Relaxed structures from a DFT study of the gas-phase ligand exchange YCl3 + Si2H6 → YHCl2 + SiH3SiH2Cl

They can include metastable forms and fragments. Learned potentials proposed many of the starting structures.

The reactants' complex (3 Cl, 6 H, 2 Si and 1 Y atoms, singlet), relaxed in ωB97X-D3(BJ):
12
pbc="F F F"
Y -1.073 -1.851 -0.997
Cl -1.477 -1.238 1.355
Cl 0.343 -3.788 -1.454
Cl -2.802 -1.335 -2.643
Si 0.599 1.516 1.59
H 1.073 0.494 2.548
H -0.786 1.951 1.871
H 1.514 2.688 1.602
Si 0.674 0.611 -0.559
H -0.69 0.53 -1.199
H 1.075 -0.843 -0.556
H 1.55 1.266 -1.559
